Relaxed crystal structures

SnAs7 (R-3m), relaxed in r2SCAN+rVV10:
{"group": "R-3m", "cell": {"a": 7.605, "c": 21.909}, "sites": [["Sn", "6c", 0, 0, 0.3705], ["As", "18h", 0.1607, 0.8393, 0.9719], ["As", "18h", 0.1656, 0.8344, 0.4716], ["As", "6c", 0, 0, 0.135]]}

HgSn6As18 (R-3m), relaxed in r2SCAN+rVV10:
{"group": "R-3m", "cell": {"a": 7.702, "c": 37.135}, "sites": [["Hg", "3b", 0, 0, 0.5], ["Sn", "6c", 0, 0, 0.3562], ["Sn", "6c", 0, 0, 0.0755], ["Sn", "6c", 0, 0, 0.2089], ["As", "18h", 0.1592, 0.8408, 0.9835], ["As", "18h", 0.162, 0.838, 0.4154], ["As", "18h", 0.8402, 0.1598, 0.4478]]}

Sn7As18 (R-3m), relaxed in r2SCAN+rVV10:
{"group": "R-3m", "cell": {"a": 7.75, "c": 36.459}, "sites": [["Sn", "3b", 0, 0, 0.5], ["Sn", "6c", 0, 0, 0.3584], ["Sn", "6c", 0, 0, 0.0744], ["Sn", "6c", 0, 0, 0.2053], ["As", "18h", 0.161, 0.839, 0.9838], ["As", "18h", 0.1627, 0.8373, 0.4174], ["As", "18h", 0.8381, 0.1619, 0.4498]]}

SnAs3 (R-3m), relaxed in r2SCAN+rVV10:
{"group": "R-3m", "cell": {"a": 7.701, "c": 36.275}, "sites": [["Sn", "6c", 0, 0, 0.4559], ["Sn", "6c", 0, 0, 0.0785], ["Sn", "6c", 0, 0, 0.3109], ["As", "18h", 0.842, 0.158, 0.9828], ["As", "18h", 0.8419, 0.1581, 0.7502], ["As", "18h", 0.1604, 0.8396, 0.7843]]}

HgSn10As30 (R-3m), relaxed in r2SCAN+rVV10:
{"group": "R-3m", "cell": {"a": 7.734, "c": 58.947}, "sites": [["Hg", "3b", 0, 0, 0.5], ["Sn", "6c", 0, 0, 0.3191], ["Sn", "6c", 0, 0, 0.0477], ["Sn", "6c", 0, 0, 0.4097], ["Sn", "6c", 0, 0, 0.2237], ["Sn", "6c", 0, 0, 0.1401], ["As", "18h", 0.8415, 0.1585, 0.9896], ["As", "18h", 0.8408, 0.1592, 0.718], ["As", "18h", 0.1587, 0.8413, 0.7387], ["As", "18h", 0.8381, 0.1619, 0.4468], ["As", "18h", 0.1594, 0.8406, 0.4672]]}

HgSn10As30 (R-3m), relaxed in r2SCAN+rVV10:
{"group": "R-3m", "cell": {"a": 7.755, "c": 58.335}, "sites": [["Hg", "3b", 0, 0, 0.5], ["Sn", "6c", 0, 0, 0.3473], ["Sn", "6c", 0, 0, 0.0486], ["Sn", "6c", 0, 0, 0.2572], ["Sn", "6c", 0, 0, 0.4438], ["Sn", "6c", 0, 0, 0.1398], ["As", "18h", 0.158, 0.842, 0.9894], ["As", "18h", 0.1584, 0.8416, 0.3845], ["As", "18h", 0.8429, 0.1571, 0.4059], ["As", "18h", 0.1616, 0.8384, 0.78], ["As", "18h", 0.8432, 0.1568, 0.801]]}
